Relaxed surfaces of La2Ti3O9 (C2/m)

Miller indices refer to the conventional cell with roughly a = 16.5 Å, b = 5.5 Å, c = 9.6 Å, beta = 125.0°. A slab's termination, or an adsorbate's site, needn't be the most stable one. Unless it was free, the lattice is the bulk crystal's, which may come from another functional.

A (40-1) slab with OH added as an adsorbate (1 H, 16 La, 73 O and 24 Ti atoms, net moment 1 μB), relaxed in r2SCAN with the first 66 atoms held:
114
Lattice="5.4631 0 0 0 31.6918 0 0 0 23.7213" pbc="T T F"
O 0 5.253 5.809
O 0 8.22 6.746
O 2.732 24.331 6.737
La 2.732 4.061 6.754
O 0 11.417 7.032
Ti 0 6.424 7.074
O 1.426 14.214 7.07
O 4.037 14.214 7.07
O 1.253 30.133 7.073
O 4.21 30.133 7.073
Ti 2.732 22.569 7.225
O 2.732 27.721 7.369
O 1.377 2.436 7.629
O 4.086 2.436 7.629
Ti 0 9.838 7.728
La 2.732 12.514 7.73
O 1.48 18.129 7.667
O 3.983 18.129 7.667
Ti 2.732 25.938 7.715
La 0 28.228 7.941
O 1.387 21.876 8.045
O 4.076 21.876 8.045
O 1.403 5.738 8.112
O 4.06 5.738 8.112
Ti 2.732 29.958 8.064
Ti 0 14.295 8.17
La 0 0.097 8.295
La 2.732 16.223 8.279
O 2.732 0.074 8.561
O 0 15.992 8.609
Ti 0 17.939 8.653
O 1.342 25.955 8.827
O 4.121 25.955 8.827
Ti 2.732 1.882 8.915
O 1.365 10.02 8.933
O 4.098 10.02 8.933
O 2.732 3.832 9.329
La 0 3.854 9.284
O 0 19.677 9.329
La 2.732 19.699 9.284
O 1.409 13.566 9.535
O 4.054 13.566 9.535
O 1.322 29.412 9.535
O 4.141 29.412 9.535
Ti 2.732 5.912 9.565
Ti 0 21.758 9.565
O 2.732 7.677 10.126
O 0 23.523 10.126
O 1.31 1.763 10.237
O 4.154 1.763 10.237
Ti 2.732 9.544 10.195
O 1.422 17.608 10.237
O 4.041 17.608 10.237
Ti 0 25.39 10.195
La 0 11.531 10.611
O 2.732 11.531 10.611
O 0 27.377 10.611
La 2.732 27.377 10.611
O 1.422 5.454 10.985
O 4.041 5.454 10.985
Ti 2.732 13.519 11.027
O 1.31 21.3 10.985
O 4.154 21.3 10.985
Ti 0 29.365 11.027
O 2.732 15.386 11.095
O 0 31.232 11.095
Ti 0.01 1.324 11.538
O 1.349 25.459 11.515
O 3.982 25.572 11.506
Ti 2.728 17.15 11.6
O 4.105 9.65 11.666
O 1.351 9.664 11.664
O 2.754 19.186 11.742
O 5.458 3.367 11.806
La 2.793 3.495 11.886
La 5.431 19.098 11.938
O 4.043 28.985 12.196
Ti 0.003 5.375 12.322
O 1.398 12.966 12.36
O 4.071 12.966 12.354
O 1.328 28.723 12.441
Ti 2.681 20.906 12.53
O 0.016 7.19 12.62
O 2.482 22.905 12.667
O 1.38 1.468 12.947
La 5.44 22.629 12.918
Ti 2.733 24.656 12.895
O 1.314 17.12 12.978
O 4.136 17.125 12.986
La 2.75 7.114 13.051
Ti 0.01 9.027 13.132
O 4.17 1.551 13.203
La 2.739 10.771 13.267
La 5.391 26.586 13.381
O 1.412 4.817 13.548
Ti 0.001 13.037 13.484
O 1.215 20.621 13.501
O 4.154 20.8 13.53
Ti 2.798 29.132 13.526
O 4.163 4.831 13.581
O 4.324 24.574 13.812
O 5.459 11.227 13.854
Ti 0.002 16.45 14.005
Ti 2.683 0.868 14.093
O 1.493 8.804 14.112
O 3.993 8.799 14.116
O 1.553 25.195 14.092
La 0.198 3.094 14.439
O 5.459 14.609 14.388
O 3.298 27.723 14.373
O 2.718 30.772 14.415
O 2.222 2.013 15.346
O 0.024 17.347 15.573
H 0.184 18.283 15.717

A (40-1) slab with OH added as an adsorbate (1 H, 16 La, 73 O and 24 Ti atoms, net moment 1 μB), relaxed in HSE06+D4 with the first 66 atoms held:
114
Lattice="5.4631 0 0 0 31.6918 0 0 0 23.7213" pbc="T T F"
O 0 5.253 5.809
O 0 8.22 6.746
O 2.732 24.331 6.737
La 2.732 4.061 6.754
O 0 11.417 7.032
Ti 0 6.424 7.074
O 1.426 14.214 7.07
O 4.037 14.214 7.07
O 1.253 30.133 7.073
O 4.21 30.133 7.073
Ti 2.732 22.569 7.225
O 2.732 27.721 7.369
O 1.377 2.436 7.629
O 4.086 2.436 7.629
Ti 0 9.838 7.728
La 2.732 12.514 7.73
O 1.48 18.129 7.667
O 3.983 18.129 7.667
Ti 2.732 25.938 7.715
La 0 28.228 7.941
O 1.387 21.876 8.045
O 4.076 21.876 8.045
O 1.403 5.738 8.112
O 4.06 5.738 8.112
Ti 2.732 29.958 8.064
Ti 0 14.295 8.17
La 0 0.097 8.295
La 2.732 16.223 8.279
O 2.732 0.074 8.561
O 0 15.992 8.609
Ti 0 17.939 8.653
O 1.342 25.955 8.827
O 4.121 25.955 8.827
Ti 2.732 1.882 8.915
O 1.365 10.02 8.933
O 4.098 10.02 8.933
O 2.732 3.832 9.329
La 0 3.854 9.284
O 0 19.677 9.329
La 2.732 19.699 9.284
O 1.409 13.566 9.535
O 4.054 13.566 9.535
O 1.322 29.412 9.535
O 4.141 29.412 9.535
Ti 2.732 5.912 9.565
Ti 0 21.758 9.565
O 2.732 7.677 10.126
O 0 23.523 10.126
O 1.31 1.763 10.237
O 4.154 1.763 10.237
Ti 2.732 9.544 10.195
O 1.422 17.608 10.237
O 4.041 17.608 10.237
Ti 0 25.39 10.195
La 0 11.531 10.611
O 2.732 11.531 10.611
O 0 27.377 10.611
La 2.732 27.377 10.611
O 1.422 5.454 10.985
O 4.041 5.454 10.985
Ti 2.732 13.519 11.027
O 1.31 21.3 10.985
O 4.154 21.3 10.985
Ti 0 29.365 11.027
O 2.732 15.386 11.095
O 0 31.232 11.095
Ti 0.012 1.328 11.512
O 1.328 25.426 11.482
O 3.962 25.58 11.476
O 4.094 9.64 11.645
O 1.338 9.667 11.636
Ti 2.72 17.127 11.567
O 2.792 19.2 11.72
O 5.453 3.373 11.77
La 5.428 19.009 11.848
La 2.804 3.515 11.866
O 4.043 28.974 12.156
Ti 0.012 5.374 12.299
O 1.389 12.974 12.33
O 4.061 12.944 12.358
O 1.352 28.694 12.437
Ti 2.731 20.915 12.453
O 5.411 7.179 12.587
O 2.424 22.933 12.68
La 5.435 22.633 12.81
O 1.374 1.49 12.912
O 1.311 17.147 12.944
Ti 2.764 24.673 12.857
La 2.801 7.111 13.03
O 4.149 17.12 12.95
Ti 0.015 9.004 13.082
O 4.167 1.569 13.163
La 2.727 10.761 13.221
La 5.399 26.612 13.334
O 1.177 20.604 13.389
O 1.408 4.815 13.512
O 4.176 4.82 13.549
Ti 0.007 13.031 13.453
Ti 2.831 29.15 13.509
O 4.09 20.864 13.551
O 4.391 24.55 13.716
O 0.054 11.24 13.825
Ti 2.682 0.892 14.04
O 1.5 8.758 14.035
Ti 0.001 16.455 13.965
O 1.703 25.414 14.032
O 4.011 8.832 14.077
O 0.013 14.625 14.316
O 2.726 30.802 14.332
La 0.201 3.096 14.382
O 3.435 27.841 14.406
O 2.225 2.011 15.292
O 5.438 17.333 15.535
H 5.267 18.262 15.698

A (40-1) slab with OH added as an adsorbate (1 H, 16 La, 73 O and 24 Ti atoms, net moment 1 μB), relaxed in HSE06+D4 with the first 66 atoms held:
114
Lattice="5.4631 0 0 0 31.6918 0 0 0 23.7213" pbc="T T F"
O 0 5.253 5.809
O 0 8.22 6.746
O 2.732 24.331 6.737
La 2.732 4.061 6.754
O 0 11.417 7.032
Ti 0 6.424 7.074
O 1.426 14.214 7.07
O 4.037 14.214 7.07
O 1.253 30.133 7.073
O 4.21 30.133 7.073
Ti 2.732 22.569 7.225
O 2.732 27.721 7.369
O 1.377 2.436 7.629
O 4.086 2.436 7.629
Ti 0 9.838 7.728
La 2.732 12.514 7.73
O 1.48 18.129 7.667
O 3.983 18.129 7.667
Ti 2.732 25.938 7.715
La 0 28.228 7.941
O 1.387 21.876 8.045
O 4.076 21.876 8.045
O 1.403 5.738 8.112
O 4.06 5.738 8.112
Ti 2.732 29.958 8.064
Ti 0 14.295 8.17
La 0 0.097 8.295
La 2.732 16.223 8.279
O 2.732 0.074 8.561
O 0 15.992 8.609
Ti 0 17.939 8.653
O 1.342 25.955 8.827
O 4.121 25.955 8.827
Ti 2.732 1.882 8.915
O 1.365 10.02 8.933
O 4.098 10.02 8.933
O 2.732 3.832 9.329
La 0 3.854 9.284
O 0 19.677 9.329
La 2.732 19.699 9.284
O 1.409 13.566 9.535
O 4.054 13.566 9.535
O 1.322 29.412 9.535
O 4.141 29.412 9.535
Ti 2.732 5.912 9.565
Ti 0 21.758 9.565
O 2.732 7.677 10.126
O 0 23.523 10.126
O 1.31 1.763 10.237
O 4.154 1.763 10.237
Ti 2.732 9.544 10.195
O 1.422 17.608 10.237
O 4.041 17.608 10.237
Ti 0 25.39 10.195
La 0 11.531 10.611
O 2.732 11.531 10.611
O 0 27.377 10.611
La 2.732 27.377 10.611
O 1.422 5.454 10.985
O 4.041 5.454 10.985
Ti 2.732 13.519 11.027
O 1.31 21.3 10.985
O 4.154 21.3 10.985
Ti 0 29.365 11.027
O 2.732 15.386 11.095
O 0 31.232 11.095
Ti 0.012 1.32 11.512
O 1.335 25.416 11.48
O 3.962 25.585 11.482
O 4.096 9.644 11.643
O 1.333 9.676 11.633
Ti 2.557 17.106 11.644
O 2.911 19.113 11.62
O 5.451 3.375 11.769
La 2.805 3.507 11.863
La 5.402 19.133 11.93
O 4.042 28.987 12.15
Ti 0.013 5.359 12.297
O 4.068 12.939 12.344
O 1.396 12.99 12.34
O 1.356 28.689 12.441
Ti 2.701 20.915 12.484
O 5.404 7.171 12.582
O 2.444 22.879 12.743
La 5.456 22.533 12.845
O 1.375 1.492 12.909
Ti 2.793 24.643 12.85
La 2.807 7.09 13.044
O 1.248 17.136 12.965
O 4.071 17.061 12.979
Ti 0.014 8.985 13.066
O 4.169 1.568 13.161
La 2.725 10.754 13.227
La 5.421 26.583 13.327
O 1.274 20.485 13.417
O 1.409 4.812 13.513
Ti 0.002 13.032 13.455
O 4.152 20.747 13.492
Ti 2.839 29.146 13.512
O 4.175 4.82 13.551
O 4.426 24.515 13.693
O 0.053 11.256 13.841
Ti 2.683 0.888 14.037
O 1.501 8.752 14.024
Ti 5.357 16.442 13.999
O 1.768 25.429 14.019
O 4.013 8.83 14.072
O 5.414 14.615 14.343
O 2.725 30.804 14.334
La 0.204 3.086 14.386
O 3.464 27.851 14.408
O 2.222 2.01 15.289
O 5.321 17.345 15.549
H 4.98 18.224 15.727

A (310) slab (12 La, 54 O and 18 Ti atoms), relaxed in r2SCAN+rVV10 with the first 32 atoms held:
84
Lattice="9.5083 0 0 -4.6943 10.573 0 0 0 26.0927" pbc="T T F"
O 7.846 1.412 11.276
La 0 8.427 11.318
O 4.754 8.427 11.318
O 6.356 4.868 11.36
O 4.096 6.015 12.1
O 2.46 9.517 12.069
Ti 6.253 0.656 12.198
O 5.591 2.474 12.218
Ti 4.577 4.175 12.205
O -0.897 5.999 12.217
O -2.46 9.376 12.24
O 0.598 2.363 12.257
Ti 3.133 7.655 12.259
O 1.474 7.115 12.917
La 7.885 3.5 13.028
O 0 10.533 13.046
La 4.754 10.533 13.046
La 6.318 6.994 13.065
O 3.22 3.378 13.176
Ti 1.561 2.839 13.834
O 4.096 8.131 13.836
O 7.155 1.118 13.852
O 5.591 4.495 13.876
Ti 0.118 6.319 13.888
O -0.897 8.02 13.875
Ti -1.559 9.838 13.895
O 2.234 0.977 14.024
O 0.598 4.479 13.992
O -1.662 5.626 14.733
O -0.06 2.067 14.774
La 4.694 2.067 14.774
O -3.152 9.082 14.816
O 0.908 6.178 7.153
La -0.17 4.489 8.044
O 3.501 4.637 7.965
O 3.17 7.559 8.109
O 0.921 9.216 8.128
O 4.375 1.788 8.327
Ti 1.42 7.365 8.393
Ti 4.59 0.002 8.831
O 8.408 1.81 8.814
O 7.035 5.012 8.764
O 5.446 8.669 8.848
Ti 3.221 3.223 8.883
O 1.402 2.943 9.167
La 4.791 6.332 9.303
O -0.065 6.413 9.534
La 3.326 9.719 9.532
O -1.446 9.767 9.636
La 6.463 2.839 9.751
O 5.673 0.279 10.248
Ti 0.044 2.079 10.315
O 4.133 3.81 10.341
O 2.099 7.71 10.347
Ti -3.183 9.149 10.321
O 0.611 0.286 10.455
O -0.82 3.857 10.455
Ti -1.581 5.679 10.465
O -2.447 7.342 10.536
O 7.155 3.16 15.509
O 5.588 6.67 15.618
O 4.083 10.243 15.6
O 2.283 3.042 15.726
O 0.548 6.581 15.731
O -0.827 10.207 15.695
Ti 6.183 4.883 15.827
Ti 4.708 8.462 15.825
Ti 7.874 1.303 15.865
La -0.273 4.094 16.427
La -1.813 7.604 16.461
O 6.135 0.856 16.57
O 4.736 3.889 16.572
O 3.149 7.748 16.627
La 1.544 0.689 16.845
Ti 1.634 7.048 17.095
Ti 2.97 3.832 17.247
O -2.148 5.351 17.194
O -3.694 8.886 17.234
Ti 0.2 10.193 17.241
O -0.592 1.858 17.251
O 1.822 5.288 17.674
O 0.457 8.358 17.701
O 3.583 0.126 18.189
O 2.441 2.558 18.233

A (31-3) slab (16 La, 72 O and 24 Ti atoms), relaxed in r2SCAN+rVV10 with the first 44 atoms held:
112
Lattice="11.5683 0 0 3.8428 10.9635 0 0 0 26.5988" pbc="T T F"
O 11.56 2.664 11.8
O 7.717 2.798 11.829
Ti 5.735 8.209 11.802
La 3.873 0.035 11.929
La 7.702 0.075 11.93
La 11.572 0.055 11.93
O 3.856 2.659 11.88
La 7.709 5.536 11.93
Ti 9.631 8.25 11.898
Ti 13.537 8.188 11.907
Ti 5.787 2.823 11.961
Ti 1.882 2.884 11.952
O 7.701 8.274 12.03
O 11.562 8.414 11.979
Ti 9.683 2.863 12.057
O 3.858 8.408 12.059
O 1.992 1.345 13.206
O 9.643 1.313 13.164
O 9.506 4.289 13.22
O 5.713 1.386 13.254
O 5.784 4.18 13.299
O 5.854 6.973 13.344
O 5.824 9.628 13.332
O 9.587 9.694 13.267
O 13.489 9.661 13.299
O 2.062 4.07 13.379
O 9.576 7.014 13.392
O 13.492 7.046 13.435
Ti 13.452 5.496 14.542
O 11.552 10.914 14.54
O 3.866 0.085 14.568
Ti 5.78 5.536 14.638
Ti 9.686 5.475 14.647
O 3.848 10.909 14.62
Ti 1.937 0.109 14.7
Ti 9.599 0.171 14.691
La 3.858 2.823 14.669
O 7.711 5.7 14.719
La 3.865 8.284 14.668
La 7.694 8.324 14.67
La 11.564 8.304 14.669
Ti 5.833 0.15 14.797
O 3.85 5.561 14.77
O 11.576 5.695 14.799
O 9.625 1.554 8.045
O 9.953 9.313 8.004
O 13.341 9.468 7.967
O 5.79 1.523 8.079
O 10.413 4.781 8.128
O 1.906 1.68 8.171
O 12.791 6.077 8.228
O 7.45 5.265 8.536
O 4.077 5.166 8.652
La 11.392 2.721 9.022
La 11.786 8.229 8.998
Ti 9.62 10.722 8.958
Ti 13.541 10.867 8.991
La 7.708 2.407 9.122
La 3.972 2.491 9.108
O 3.815 0.028 9.209
Ti 1.912 0.186 9.239
Ti 9.253 5.496 9.162
O 11.601 0.13 9.329
Ti 5.772 5.509 9.286
O 7.718 0.029 9.392
Ti 2.334 5.575 9.405
O 1.9 3.934 10.223
O 5.91 4.077 10.351
O 9.279 4.207 10.443
O 9.567 6.903 10.377
O 5.951 6.763 10.539
O 13.59 6.941 10.543
O 5.758 1.431 10.645
O 9.631 1.534 10.6
O 2.004 1.292 10.703
O 5.766 9.662 10.661
O 9.627 9.731 10.69
O 13.449 9.734 10.701
O 9.616 7.059 15.885
O 5.696 9.584 15.924
O 9.65 9.588 15.927
O 9.722 1.443 16.024
O 5.97 4.147 15.97
O 1.755 4.217 16.044
O 13.517 6.972 16.012
O 5.671 1.493 16.058
O 5.743 6.876 16.06
O 13.549 9.732 16.077
O 1.804 1.385 16.174
O 9.715 4.49 16.346
Ti 9.583 2.841 17.101
O 3.846 3.044 17.165
La 0.093 0.111 17.256
Ti 2.045 3.002 17.341
Ti 5.976 2.957 17.295
Ti 9.632 8.143 17.329
O 11.556 8.24 17.344
Ti 13.491 8.182 17.362
O 7.738 8.288 17.371
O 3.805 8.433 17.36
La 7.501 5.761 17.626
La 11.705 5.606 17.674
Ti 5.817 8.57 17.696
O 7.851 2.927 17.753
O 11.163 2.566 17.945
La 3.966 5.705 17.891
O 9.638 6.629 18.432
O 1.794 4.165 18.649
O 5.71 4.25 18.556
O 13.527 6.918 18.646
O 5.501 10.056 18.582
O 5.752 6.998 18.688

A (110) slab (12 La, 54 O and 18 Ti atoms), relaxed in r2SCAN+rVV10 with the first 38 atoms held:
84
Lattice="8.6271 0 0 -3.4534 7.9775 0 0 0 31.1757" pbc="T T F"
La 3.472 5.278 12.057
O -0.885 3.507 12.387
O 1.783 7.244 12.47
Ti -2.527 7.517 12.457
O 5.981 5.473 12.869
Ti 6.04 3.535 13.318
O 1.734 3.758 13.277
O 4.289 7.483 13.258
O 6.045 1.674 13.731
La 0.005 5.663 13.731
Ti 2.597 7.791 14.144
O 4.348 3.844 14.203
O -1.724 7.569 14.184
O 2.656 5.853 14.592
Ti 2.537 3.809 15.004
O 6.854 4.083 14.991
O 0.895 7.82 15.075
La 5.165 6.048 15.404
O 2.775 2.038 15.477
Ti 2.534 0.217 15.797
O 0.878 4.313 15.791
O 6.846 0.086 15.886
La 5.185 2.233 16.255
O -0.856 6.221 16.255
O 3.523 4.379 16.624
O 0.865 0.152 16.719
Ti -0.792 4.248 16.713
O -1.033 2.427 17.033
La 1.751 6.394 17.105
O 6.021 4.623 17.435
O 3.515 0.383 17.519
Ti 7.832 0.656 17.506
O 4.26 6.589 17.918
O 6.021 0.621 18.307
O 0.013 4.874 18.326
Ti 4.319 4.651 18.366
O 4.324 2.791 18.779
La -1.716 6.78 18.779
O -0.007 3.273 7.308
O 7.955 0.328 8.263
O 3.284 2.69 8.271
Ti -0.825 2.174 8.38
La 1.621 4.291 8.656
O 4.751 5.008 9.019
O 6.164 2.615 9.111
O -0.077 6.16 9.15
Ti 4.27 6.72 9.194
Ti 4.255 2.594 9.693
O 2.579 6.547 9.815
O 0.033 2.857 9.881
O 4.471 0.839 10.276
La -1.755 4.853 10.392
Ti 0.673 6.959 10.564
O 2.677 3.325 10.711
O 5.06 6.971 10.794
O 0.855 5.066 11.251
La 6.708 1.155 11.411
O 5.268 3.289 11.505
O -0.923 6.995 11.587
Ti 0.999 3.128 11.703
O 0.699 1.309 11.973
Ti 4.245 0.977 19.179
O 0.004 0.607 19.258
O 2.72 4.96 19.323
O 0.913 6.961 19.598
O 5.304 5.285 19.932
O 2.61 0.859 20.025
Ti 0.736 4.946 20.171
La 3.429 7.18 20.39
O 1.025 3.143 20.576
O 5.178 1.134 20.915
O -0.839 5.337 21.003
Ti 0.918 1.317 21.113
O -2.311 7.304 21.525
Ti 5.897 5.434 21.65
La 3.154 3.696 21.669
O 1.685 5.601 21.67
O 7.797 1.201 21.873
La 0.123 7.599 22.066
O 4.243 5.783 22.24
O 5.704 3.617 22.33
O 2.163 1.665 22.417
Ti 6.122 1.815 22.352
O 5.192 0.831 23.445

A (11-1) slab (12 La, 54 O and 18 Ti atoms), relaxed in r2SCAN+rVV10 with the first 32 atoms held:
84
Lattice="8.6271 0 0 -1.7321 8.5186 0 0 0 29.941" pbc="T T F"
O 7.76 2.381 12.548
O 5.981 0.431 12.6
O 1.043 4.637 12.665
O 2.616 6.846 12.709
O 1.783 2.093 13.329
Ti 0.805 6.343 13.334
La 0.005 0.073 13.407
La 3.452 4.332 13.407
Ti 6.1 2.321 13.481
O 5.122 6.571 13.486
O 4.289 1.818 14.105
O 5.862 4.028 14.15
O 0.924 8.234 14.214
O -0.855 6.283 14.266
O 6.903 1.339 14.902
Ti 2.597 1.542 15.001
Ti 6.103 5.684 14.97
O 1.791 5.842 14.977
La 3.433 7.91 14.984
O 0.895 1.013 15.768
O 2.592 3.286 15.771
O 4.289 5.558 15.775
O 6.039 7.545 15.771
Ti 2.587 5.029 16.541
O 3.393 0.729 16.566
Ti 7.708 0.887 16.572
O 6.908 5.232 16.641
La 0.019 7.18 16.559
O 6.038 0.288 17.276
O 2.528 6.856 17.329
O 7.949 2.543 17.393
O 0.895 4.753 17.437
O 3.445 7.723 7.571
O 0.043 3.838 7.706
O 3.425 4.369 8.726
Ti 4.21 0.044 8.794
La 1.565 2.439 8.777
La 4.831 6.347 8.765
O 8.45 0.622 8.882
Ti -0.876 4.564 9.01
O -1.275 6.38 9.015
O 0.683 8.474 9.132
O 4.444 1.803 9.221
O 6.072 3.928 9.24
Ti -0.989 7.986 10.047
Ti 4.251 3.656 10.165
O 3.389 7.889 10.215
O -0.009 3.53 10.267
La 6.833 1.56 10.367
O 2.636 3.062 10.988
O 5.924 7.696 10.962
O 0.916 1.163 11.083
O 4.362 5.369 11.051
O 5.139 2.758 11.746
O 0.015 7.342 11.79
Ti 4.328 7.106 11.916
La 3.394 0.721 11.956
Ti 0.812 2.962 11.965
O 0.089 0.03 17.957
La 1.767 2.157 18.113
Ti 7.675 4.272 18.12
O 3.389 4.471 18.123
La 5.233 6.473 18.101
Ti 4.423 0.266 18.35
O -0.741 6.198 18.714
O 0.843 8.282 18.791
O 4.149 1.97 18.925
O 6.047 4.312 19.032
La 1.746 5.813 19.572
O -0.004 3.83 19.812
Ti 4.413 3.584 19.935
Ti -0.723 7.859 19.851
O 3.3 7.923 19.857
O 6.07 7.352 20.246
O 0.879 1.168 20.418
O 4.137 5.557 20.387
O 2.499 3.524 20.538
Ti 0.881 2.866 21.116
O 0.051 6.818 21.083
Ti 4.583 7.104 21.221
O 5.353 3.251 21.333
La 6.968 4.957 21.576
O -0.022 3.558 22.451
O 5.304 6.48 22.649

A (21-1) slab (20 La, 90 O and 30 Ti atoms), relaxed in r2SCAN+rVV10 with the first 48 atoms held:
140
Lattice="10.9593 0 0 -2.606 14.2404 0 0 0 27.3441" pbc="T T F"
Ti 5.537 5.268 11.807
Ti 0.111 5.391 11.796
O 2.778 13.61 12.144
O 9.554 6.493 12.154
O 6.919 6.657 12.152
O -2.47 13.73 12.182
La 0.17 13.755 12.18
O 1.55 6.47 12.286
O 4.257 6.642 12.273
Ti 2.727 7.879 12.5
Ti 8.463 7.984 12.618
O 6.933 9.221 12.845
O -1.319 9.394 12.831
La 0.061 2.108 12.937
O 2.701 2.133 12.936
O 8.413 2.253 12.973
O 4.271 9.206 12.966
O 1.636 9.37 12.963
Ti 0.12 10.472 13.322
Ti 5.654 10.595 13.311
O 0.039 4.638 13.635
O -1.119 11.995 13.639
La 2.83 4.769 13.672
La 8.309 4.769 13.672
O 5.62 4.9 13.709
O 4.173 11.783 13.706
O 1.527 11.889 13.672
O 7.006 11.889 13.672
Ti 8.358 13.183 14.033
Ti 2.933 13.306 14.022
O 4.023 0.168 14.381
O 1.388 0.332 14.379
O 8.206 7.284 14.371
O 2.958 7.405 14.409
La 5.598 7.43 14.407
O 6.978 0.144 14.513
O 9.685 0.317 14.499
Ti 8.155 1.554 14.726
Ti 2.932 1.659 14.845
O 1.402 2.896 15.071
O 4.109 3.068 15.058
O 9.699 2.881 15.192
O 7.064 3.045 15.19
La 2.883 10.023 15.164
O 5.523 10.048 15.162
O 0.275 10.168 15.2
Ti 5.548 4.147 15.548
Ti 0.122 4.27 15.538
O 6.705 5.324 7.929
O 4.198 4.691 8.146
O 8.468 7.712 8.122
Ti 5.095 6.141 8.219
O 4.052 7.838 8.156
O 0.381 0.814 8.518
O 5.255 0.917 8.531
La 2.815 0.544 8.691
La 5.902 3.229 8.948
O 1.388 10.108 8.91
Ti 2.984 9.103 8.966
Ti 8.306 9.211 8.969
O 6.674 10.101 9.088
O 2.555 2.764 9.2
O 8.476 3.408 9.286
O 4.108 10.433 9.326
O -1.387 10.53 9.255
La 0.107 3.196 9.432
Ti 0.258 11.412 9.636
La 8.353 5.901 9.736
Ti 5.652 11.724 9.695
O 1.552 12.786 9.718
O -0.204 5.494 9.944
O 7.185 12.712 9.868
O 4.319 12.967 9.908
O 5.584 6.244 10.012
O -1.016 13.023 9.961
Ti 10.949 0.049 10.096
Ti 5.674 0.165 10.164
O 9.705 1.382 10.641
O 6.769 1.558 10.585
O 3.953 1.075 10.729
O 2.978 8.55 10.694
O 8.157 8.493 10.65
La 5.584 8.447 10.84
O 1.339 1.277 10.891
Ti 8.312 2.61 11.01
Ti 2.898 2.697 11.033
O 4.244 3.965 11.326
O 7.012 4.184 11.277
O 5.633 11.058 11.4
O 0.274 11.17 11.435
O 1.423 3.884 11.489
La 2.925 11.276 11.486
La 8.408 11.256 11.482
O 9.745 3.831 11.591
O 6.873 5.707 15.753
O 4.236 5.654 15.855
La 0.128 12.503 15.858
La 5.605 12.522 15.862
O 2.779 12.608 15.909
O 8.379 12.72 15.944
O 1.415 5.573 16.018
O 9.607 5.353 16.067
Ti 2.761 6.841 16.312
Ti 8.307 6.927 16.334
La 0.075 1.09 16.504
O 4.32 8.261 16.453
O 2.681 0.988 16.65
O 1.706 8.463 16.615
O 8.462 1.045 16.694
O 6.913 8.156 16.703
O -1.109 7.98 16.759
Ti -0.015 9.373 17.18
Ti 5.67 9.489 17.248
O 0.075 3.293 17.332
O 5.863 4.044 17.4
O -1.266 10.811 17.436
O 4.069 10.755 17.383
O 6.827 11.066 17.476
La 8.265 3.637 17.608
O 1.501 10.992 17.626
Ti 8.361 12.055 17.649
Ti 2.796 12.366 17.708
La 5.552 6.342 17.912
O -1.055 13.345 18.018
O 8.142 6.129 18.059
O 3.104 6.774 18.144
O 4.441 13.248 18.089
O 7.339 13.677 18.256
Ti 8.313 0.326 18.375
Ti 2.675 0.435 18.379
La -0.243 6.308 18.396
O 1.665 13.67 18.434
La 2.845 8.994 18.653
O 0.404 8.621 18.814
O 5.278 8.724 18.826
Ti 0.565 3.397 19.125
O 1.607 1.7 19.188
O 8.15 1.826 19.222
O 1.461 4.847 19.198
O 9.913 4.214 19.415

A (311) slab (16 La, 72 O and 24 Ti atoms), relaxed in r2SCAN+rVV10 with the first 44 atoms held:
112
Lattice="10.9593 0 0 -0.0078 11.5683 0 0 0 26.6029" pbc="T T F"
O 8.293 3.841 11.801
O 8.211 7.705 11.795
Ti 2.702 9.68 11.843
La 10.906 0.007 11.911
Ti 2.812 1.879 11.864
O 2.582 3.845 11.927
Ti 2.713 5.775 11.904
La 5.42 7.705 11.931
La 10.9 7.705 11.931
O 8.258 11.566 11.935
Ti 8.035 1.964 11.998
La 10.901 3.836 11.951
Ti 8.138 5.731 12.02
Ti 8.127 9.636 11.958
O 2.554 0.002 12.061
O 2.629 7.706 12.067
O 9.565 1.846 13.25
O 9.654 5.776 13.178
O 6.699 5.91 13.191
O 9.609 9.693 13.209
O 1.268 1.966 13.268
O 1.33 5.729 13.335
O 1.295 9.632 13.301
O 6.775 9.632 13.301
O 6.858 1.786 13.412
O 3.903 1.919 13.425
O 3.992 5.85 13.353
O 3.941 9.571 13.394
O 0.044 7.694 14.542
O 10.92 11.558 14.536
Ti 5.419 1.965 14.583
Ti 5.522 5.731 14.605
Ti 5.423 9.627 14.645
Ti 10.845 1.921 14.699
O 0.016 3.851 14.676
La 2.656 3.859 14.652
Ti 10.745 5.817 14.738
La 2.652 7.689 14.692
O 5.292 7.697 14.668
La 2.65 11.558 14.672
La 8.13 11.558 14.672
O 5.264 3.854 14.802
Ti 10.848 9.583 14.76
O 5.339 11.558 14.808
O 1.479 2.194 7.937
O 1.417 5.57 8.003
O 9.325 5.781 8.047
O 6.158 6.243 8.001
O 9.335 1.939 8.1
O 9.242 9.641 8.142
O 5.907 8.911 8.154
O 5.794 0.219 8.696
O 5.264 3.596 8.709
La 8.016 7.614 8.794
Ti 0.116 1.846 8.965
Ti 0.002 5.885 8.989
La 8.412 0.103 9.141
La 2.421 3.894 9.106
La 8.546 3.87 9.154
Ti 10.738 9.605 9.214
O 10.909 11.515 9.173
Ti 5.481 5.395 9.317
O 10.814 7.757 9.292
Ti 5.443 10.004 9.347
Ti 5.434 1.885 9.424
O 10.861 3.845 9.401
O 6.954 2.019 10.338
O 4.003 1.844 10.425
O 4.044 5.923 10.403
O 6.91 9.619 10.414
O 6.809 5.859 10.47
O 1.29 1.995 10.63
O 9.507 5.771 10.627
O 4.188 9.419 10.611
O 9.548 1.809 10.672
O 1.216 5.731 10.707
O 1.25 9.63 10.663
O 9.616 9.749 10.662
O 4.021 1.923 15.94
O 3.868 5.808 15.851
O 1.433 9.637 15.879
O 9.473 1.849 16.011
O 1.346 2.013 15.961
O 6.833 9.831 15.968
O 9.446 9.79 15.989
O 1.24 5.693 16.102
O 9.547 5.5 16.204
O 6.469 5.897 16.2
O 4.132 9.554 16.165
O 6.693 1.924 16.512
Ti 8.036 5.981 17.137
O 2.728 3.904 17.33
Ti 2.827 5.817 17.318
O 2.642 7.696 17.343
O 2.766 11.544 17.271
Ti 8.353 1.695 17.427
La 0.045 3.597 17.399
Ti 8.015 9.593 17.35
Ti 2.713 9.652 17.415
La 5.359 3.85 17.53
Ti 2.685 1.886 17.644
La 5.297 11.553 17.575
O 8.007 7.734 17.705
O 8.211 11.489 17.723
La 5.282 7.863 17.867
O 7.446 4.852 18.313
O 4.363 1.915 18.536
O 9.184 2.727 18.534
O 4.281 5.824 18.475
O 6.559 9.712 18.495
O 1.305 2.164 18.664
O 3.857 9.59 18.758
